Relaxed surfaces of PCa2SSrI (P3m1)

Miller indices refer to the conventional cell with roughly a = 4.2 Å, c = 11.1 Å. A slab's termination, or an adsorbate's site, needn't be the most stable one. Unless it was free, the lattice is the bulk crystal's, which may come from another functional.

A (0001) slab (4 Ca, 2 I, 2 P, 2 S and 2 Sr atoms), relaxed in r2SCAN with the first 6 atoms held:
12
Lattice="4.3225 0 0 0 7.4868 0 0 0 26.3107" pbc="T T F"
P 0 0 11.471
P 2.161 3.743 11.471
Ca 0 2.496 12.977
Ca 2.161 6.239 12.977
S 2.161 1.248 14.858
S 0 4.991 14.858
I 2.161 6.317 7.965
Ca 0 5.102 10.034
Ca 2.161 1.148 10.159
Sr 0 0.058 16.152
Sr 2.161 3.676 16.26
I 0 2.422 18.488

A (11-20) slab (10 Ca, 5 I, 5 P, 5 S and 5 Sr atoms), relaxed in r2SCAN with the first 6 atoms held:
30
Lattice="7.4868 0 0 0 10.9107 0 0 0 24.045" pbc="T T F"
Ca 2.496 1.462 12.023
S 4.991 3.343 12.023
Sr 0 4.769 12.023
I 2.496 7.095 12.023
Ca 4.991 9.577 12.023
P 0 10.866 12.023
I 1.909 6.399 7.221
Sr 7.419 3.521 7.273
P 0.155 0.405 7.693
S 4.79 3.191 7.908
Ca 5.476 9.709 7.881
Ca 2.648 1.551 8.209
Sr 3.647 4.963 9.714
I 6.223 7.196 9.773
Ca 1.214 9.585 9.779
P 3.813 10.691 9.844
S 1.26 3.294 9.945
Ca 6.197 1.587 10.017
Ca 6.197 1.587 14.028
S 1.26 3.294 14.1
P 3.813 10.691 14.201
Sr 3.647 4.963 14.331
I 6.223 7.196 14.272
Ca 1.214 9.585 14.266
Ca 2.648 1.551 15.836
S 4.79 3.191 16.137
Ca 5.476 9.709 16.164
P 0.155 0.405 16.352
Sr 7.419 3.521 16.772
I 1.909 6.399 16.824

A (0001) slab (2 Ca, 1 I, 1 P, 1 S and 1 Sr atoms), relaxed in r2SCAN with the first 3 atoms held:
6
Lattice="4.3225 0 0 -2.1613 3.7434 0 0 0 23.8285" pbc="T T F"
Ca 0 2.496 10.495
S 2.161 1.248 12.376
Sr 0 0 13.803
Ca 2.161 1.248 7.711
P 0 0 8.78
I 0 2.496 15.868

A (01-12) slab (10 Ca, 5 I, 5 P, 5 S and 5 Sr atoms), relaxed in r2SCAN with the first 6 atoms held:
30
Lattice="4.3225 0 0 0 13.2323 0 0 0 28.4091" pbc="T T F"
Ca 0 0.313 13.873
P 2.161 2.081 14.173
I 2.161 10.792 14.249
Ca 0 4.029 14.35
S 2.161 6.286 14.314
Sr 0 8.169 14.536
I 2.161 6.526 7.911
Ca 0 9.431 7.935
P 2.161 11.078 8.044
S 2.161 1.994 8.238
Sr 0 3.827 8.311
Ca 0 13.112 8.307
Ca 2.161 11.422 10.837
P 0 13.164 11.145
Ca 2.161 1.908 11.234
S 0 4.16 11.188
I 0 8.644 11.161
Sr 2.161 6.02 11.406
Ca 2.161 2.438 16.969
P 0 4.185 17.271
Ca 2.161 6.127 17.423
S 0 8.446 17.371
I 0 12.952 17.412
Sr 2.161 10.317 17.61
Ca 0 4.6 20.068
P 2.161 6.384 20.291
Ca 0 8.177 20.278
S 2.161 10.564 20.485
Sr 0 12.444 20.686
I 2.161 1.775 20.843

A (01-13) slab (10 Ca, 5 I, 5 P, 5 S and 5 Sr atoms), relaxed in r2SCAN with the first 10 atoms held:
30
Lattice="4.3225 0 0 -2.1613 15.6576 0 0 0 27.5317" pbc="T T F"
Ca 2.161 1.913 11.741
Ca 0 13.834 12.006
P 2.161 15.627 11.951
I 2.161 11.209 12.917
Sr 0 8.693 13.716
S 2.161 6.804 13.869
Ca 0 4.598 14.349
Ca 0 0.861 14.615
P 2.161 2.654 14.56
I 0 13.894 15.526
I 2.161 5.596 7.686
Sr 0 3.218 8.511
S 2.161 1.356 8.825
Ca 2.161 15.014 9.188
P 0 12.939 9.366
Ca 2.161 11.299 9.512
I 0 8.604 10.315
Sr 2.161 5.999 10.967
S 0 4.122 11.347
Sr 2.161 11.379 16.242
S 0 9.498 16.468
Ca 2.161 7.223 16.901
Ca 2.161 3.47 17.195
P 0 5.273 17.267
I 0 0.983 18.63
Sr 0 14.088 18.812
S 2.161 12.209 19.031
Ca 0 9.93 19.307
P 2.161 8.149 19.722
Ca 0 6.453 19.78

A (0001) slab (6 Ca, 3 I, 3 P, 3 S and 3 Sr atoms), relaxed in r2SCAN with the first 9 atoms held:
18
Lattice="7.4868 0 0 3.7434 6.4838 0 0 0 26.3107" pbc="T T F"
P 0 0 11.471
P 3.743 2.161 11.471
P 7.487 4.323 11.471
Ca 2.496 0 12.977
Ca 6.239 2.161 12.977
Ca 2.496 4.323 12.977
S 4.991 0 14.858
S 1.248 2.161 14.858
S 4.991 4.323 14.858
I 2.496 4.323 7.927
Ca 1.298 2.249 10.183
Ca 4.89 4.323 10.183
Ca 8.785 6.396 10.183
Sr 0.042 0.073 16.305
Sr 3.786 2.088 16.305
Sr 7.402 4.323 16.305
I 2.496 0 18.507
I 6.239 2.161 18.507
